Relaxed crystal structures

Tl2Cu2ZrS4 (C2/m), relaxed in r2SCAN+rVV10:
{"group": "C2/m", "cell": {"a": 13.901, "b": 3.77, "c": 8.878, "beta": 127.15}, "sites": [["Tl", "4i", 0.3669, 0, 0.4446], ["Cu", "4i", 0.3132, 0, 0.9921], ["Zr", "2a", 0, 0, 0], ["S", "4i", 0.0942, 0, 0.8198], ["S", "4i", 0.3542, 0, 0.7768]]}
